Relaxed structures: Fm-3m NaCl(100) on Pbca PdS2(001)

2 cells of NaCl(100) on 1 of PdS2(001), with [010] along [100]; the film is strained by +0.1% and −1.3% in the plane and +0.5% along its normal. The learned potential PET-MAD placed the film on the substrate, for up to three pairs of terminations. DFT then relaxed up to 6 Å on each side of the interface, with the rest of the substrate held and the rest of the film rigid, and the same atoms of each slab alone.

The interface (14 Cl, 14 Na, 12 Pd and 24 S atoms), relaxed in r2SCAN+rVV10:
64
Lattice="5.4799 0 0 0 5.5589 0 0 0 53.76" pbc="T T F"
S 3.313 2.149 7.056
S 4.91 4.926 7.056
Pd 5.473 2.764 7.705
Pd 2.749 5.544 7.702
S 0.579 0.596 8.288
S 2.164 3.379 8.287
S 3.317 0.614 10.798
S 4.904 3.392 10.798
Pd 0 0 11.405
Pd 2.74 2.779 11.405
S 0.574 2.168 12.022
S 2.166 4.947 12.022
S 3.314 2.168 14.559
S 4.906 4.947 14.559
Pd 2.74 0 15.176
Pd 0 2.779 15.176
S 0.574 0.612 15.793
S 2.166 3.391 15.793
S 3.314 0.612 18.331
S 4.906 3.391 18.331
Pd 0 0 18.948
Pd 2.74 2.779 18.948
S 0.574 2.168 19.564
S 2.166 4.947 19.564
S 3.314 2.168 22.102
S 4.906 4.947 22.102
Pd 2.741 0.002 22.719
Pd 5.479 2.782 22.719
S 0.577 0.617 23.335
S 2.163 3.396 23.335
S 3.318 0.627 25.843
S 4.892 3.406 25.842
Pd 5.477 0.009 26.45
Pd 2.733 2.788 26.451
S 0.568 2.172 27.073
S 2.162 4.952 27.073
Cl 2.74 2.284 29.904
Cl 5.45 5.064 29.901
Na 5.465 2.296 29.994
Na 2.726 5.076 29.995
Na 2.724 2.297 32.715
Cl 5.464 2.297 32.736
Cl 2.717 5.077 32.736
Na 5.456 5.077 32.714
Cl 2.719 2.3 35.52
Na 5.459 2.3 35.52
Na 2.719 5.079 35.52
Cl 5.459 5.079 35.52
Na 2.719 2.3 38.308
Cl 5.459 2.3 38.308
Cl 2.719 5.079 38.308
Na 5.459 5.079 38.308
Cl 2.719 2.3 41.097
Na 5.459 2.3 41.097
Na 2.719 5.079 41.097
Cl 5.459 5.079 41.097
Na 2.731 2.307 43.903
Cl 5.464 2.301 43.872
Cl 2.724 5.08 43.872
Na 5.471 5.086 43.903
Na 5.464 2.302 46.618
Na 2.724 5.082 46.618
Cl 2.724 2.3 46.726
Cl 5.463 5.08 46.726

The strained slab of Fm-3m NaCl(100) alone (14 Cl and 14 Na atoms), relaxed in r2SCAN+rVV10:
28
Lattice="5.4799 0 0 0 5.5589 0 0 0 30.24" pbc="T T F"
Cl 2.718 2.299 6.711
Cl 5.46 5.078 6.707
Na 5.46 2.3 6.816
Na 2.718 5.078 6.821
Na 2.719 2.305 9.518
Na 5.46 5.09 9.512
Cl 5.457 2.306 9.554
Cl 2.717 5.085 9.556
Cl 2.715 2.307 12.327
Na 5.455 2.307 12.327
Na 2.715 5.086 12.327
Cl 5.455 5.086 12.327
Na 2.715 2.307 15.116
Cl 5.455 2.307 15.116
Cl 2.715 5.086 15.116
Na 5.455 5.086 15.116
Cl 2.715 2.307 17.905
Na 5.455 2.307 17.905
Na 2.715 5.086 17.905
Cl 5.455 5.086 17.905
Na 2.727 2.313 20.71
Cl 5.46 2.307 20.68
Cl 2.72 5.087 20.68
Na 5.467 5.093 20.71
Na 5.46 2.309 23.425
Na 2.72 5.088 23.425
Cl 2.72 2.307 23.533
Cl 5.46 5.087 23.533
